Relaxed structures from a DFT study of the gas-phase ligand exchange Ga(C2H5)3 + AlCl3 → Ga(C2H5)2Cl + Al(C2H5)Cl2

They can include metastable forms and fragments. Learned potentials proposed many of the starting structures.

A free molecule (6 C, 1 Ga and 15 H atoms, singlet), relaxed in ωB97X-D3(BJ):
22
pbc="F F F"
Ga 0.002 0 -0.004
C 0.45 -1.912 0.221
H -0.343 -2.378 0.835
H 0.358 -2.401 -0.766
C 1.831 -2.182 0.829
H 1.928 -1.729 1.83
H 2.045 -3.259 0.936
H 2.636 -1.75 0.211
C -1.748 0.522 -0.764
H -1.556 1.154 -1.651
H -2.244 1.199 -0.045
C -2.667 -0.65 -1.126
H -3.631 -0.318 -1.55
H -2.897 -1.271 -0.244
H -2.198 -1.318 -1.867
C 1.304 1.39 0.529
H 2.244 1.202 -0.021
H 1.566 1.223 1.59
C 0.83 2.831 0.31
H 0.595 3.023 -0.75
H -0.089 3.046 0.879
H 1.584 3.577 0.616

A free molecule (4 C, 1 Cl, 1 Ga and 10 H atoms, singlet), relaxed in ωB97X-D3(BJ):
16
pbc="F F F"
Ga 0.029 -0.038 0.132
C -0.933 1.662 -0.028
H -1.849 1.469 -0.614
H -0.32 2.324 -0.666
C -1.265 2.34 1.304
H -0.355 2.553 1.886
H -1.897 1.698 1.938
H -1.8 3.294 1.156
C 0.638 -1.309 -1.23
H 1.246 -0.744 -1.96
H -0.255 -1.634 -1.794
C 1.411 -2.513 -0.686
H 2.316 -2.199 -0.142
H 1.725 -3.196 -1.492
H 0.805 -3.093 0.027
Cl 0.503 -0.615 2.171

The products' complex (1 Al, 6 C, 3 Cl, 1 Ga and 15 H atoms, singlet), relaxed in ωB97X-D3(BJ):
26
pbc="F F F"
Ga -1.177 0.209 -0.684
C -1.848 1.92 -1.341
H -2.932 1.972 -1.138
H -1.377 2.712 -0.738
C -1.562 2.13 -2.833
H -0.48 2.099 -3.042
H -1.932 3.107 -3.184
H -2.04 1.357 -3.458
C -1.514 -1.701 -0.918
H -2.574 -1.882 -0.668
H -1.418 -1.918 -1.996
C -0.601 -2.617 -0.098
H 0.46 -2.457 -0.347
H -0.709 -2.433 0.982
H -0.826 -3.681 -0.277
C 2.501 0.327 2.318
H 2.38 0.679 3.359
H 3.511 0.659 2.014
C 2.399 -1.204 2.256
H 2.554 -1.578 1.23
H 1.405 -1.557 2.578
H 3.145 -1.701 2.899
Al 1.201 1.242 1.218
Cl -0.886 0.526 1.682
Cl 1.106 3.345 1.075
Cl 1.216 0.443 -0.887

An intermediate (1 Al, 6 C, 3 Cl, 1 Ga and 15 H atoms, singlet), relaxed in ωB97X-D3(BJ):
26
pbc="F F F"
Ga -0.997 0.233 0.326
C -1.335 -0.91 1.881
H -1.148 -1.952 1.566
H -2.416 -0.856 2.098
C -0.523 -0.571 3.135
H 0.562 -0.609 2.949
H -0.746 0.445 3.495
H -0.737 -1.271 3.959
C 1.229 -0.316 -0.082
H 1.595 -0.686 0.889
H 0.495 -1.077 -0.413
C 2.36 -0.426 -1.14
H 1.997 -0.169 -2.144
H 2.763 -1.45 -1.164
H 3.208 0.243 -0.919
C -1.848 0.571 -1.404
H -2.937 0.465 -1.262
H -1.666 1.623 -1.675
C -1.358 -0.358 -2.521
H -1.905 -0.186 -3.462
H -0.291 -0.193 -2.736
H -1.485 -1.424 -2.264
Al 1.354 1.714 0.102
Cl 3.025 2.089 1.326
Cl -0.462 2.378 1.226
Cl 1.267 2.692 -1.764

The reactants' complex (1 Al, 6 C, 3 Cl, 1 Ga and 15 H atoms, singlet), relaxed in ωB97X-D3(BJ):
26
pbc="F F F"
Ga 0.198 -0.37 -0.602
C 0.833 -2.197 -0.218
H -0.047 -2.845 -0.062
H 1.33 -2.593 -1.122
C 1.779 -2.271 0.986
H 1.303 -1.872 1.898
H 2.099 -3.302 1.21
H 2.692 -1.676 0.819
C -1.249 0.045 -1.885
H -0.786 0.181 -2.88
H -1.701 1.022 -1.639
C -2.33 -1.04 -1.95
H -3.122 -0.806 -2.682
H -2.822 -1.176 -0.972
H -1.903 -2.017 -2.231
C 1.323 1.166 0.026
H 2.112 1.375 -0.713
H 1.85 0.861 0.943
C 0.508 2.443 0.268
H 0.523 3.139 -0.584
H -0.601 2.282 0.314
H 0.857 3.075 1.113
Al -0.567 1.77 2.249
Cl 1.041 1.628 3.567
Cl -1.344 -0.097 1.585
Cl -1.976 3.275 2.561
